Zr3Ti6C2N (C2/m)

This crystal was derived from ZrTi2N (Cmmm; itself a constructed crystal) by replacing 66.7% of the N by C in an ordered pattern.

r2SCAN: meta-GGA DFT, gave the structure
HSE06: hybrid DFT, relaxed for itself
PBEsol: plane-wave DFT, relaxed for itself
PET-MAD-S 1.6: machine-learned potential, relaxed for itself

Computing times, on virtual CPUs of a shared AMD EPYC server
Method | k-points | One run
r2SCAN | 5×5×5 | 59 s on 1 CPU
PBEsol | 5×5×5 | 54 s on 1 CPU
HSE06 | 5×5×5 | 69 s on 4 CPUs
PET-MAD-S 1.6 | n/a | under 1 s on 1 CPU
One run is the wall time to compute the 12-atom cell from scratch, at fixed geometry with those k-points, plus any analysis of its bands, orbitals and charges, which differs between methods.

The formation energy's elemental references include diamond-cubic C. HSE06 tends to make a metal's bands too wide and its moments too large, so a GGA is often nearer to measurement. The density of states is a broadened average over interpolated bands, and can be 20% or more from the value at the Fermi level itself.

Property | r2SCAN | HSE06 | PBEsol | PET-MAD-S 1.6
Formation energy (eV/atom) | −0.723 | −0.705 | −0.678 | −0.738
Volume per atom (Å³) | 15.64 | 15.48 | 15.18 | 15.46
Bulk modulus (GPa) | n/a | n/a | 137 | 127
Density of states within 0.4 eV of E_F (states/eV per atom) | 0.76 | 0.54 | 0.83 | n/a
Shear modulus (GPa) | n/a | n/a | 76 | 82
Debye temperature from elasticity (K) | n/a | n/a | 497 | 518

It has no band gap in r2SCAN, and the states at the Fermi level are mainly Ti d and Zr d. It has none in HSE06 either.

At 0 K, r2SCAN finds no imaginary vibration at the zone centre.

data_Zr3Ti6C2N
_symmetry_space_group_name_H-M 'C2/m'
_symmetry_Int_Tables_number 12
_cell_length_a 7.739
_cell_length_b 8.66
_cell_length_c 5.617
_cell_angle_alpha 90
_cell_angle_beta 94.05
_cell_angle_gamma 90
loop_
_atom_site_label
_atom_site_fract_x
_atom_site_fract_y
_atom_site_fract_z
C1 0.168 0 0.6663
N1 0 0.5 0
Ti1 0.1657 0.3398 0.1642
Ti2 0 0.1627 0.5
Zr1 0 0 0
Zr2 0.3336 0 0.3315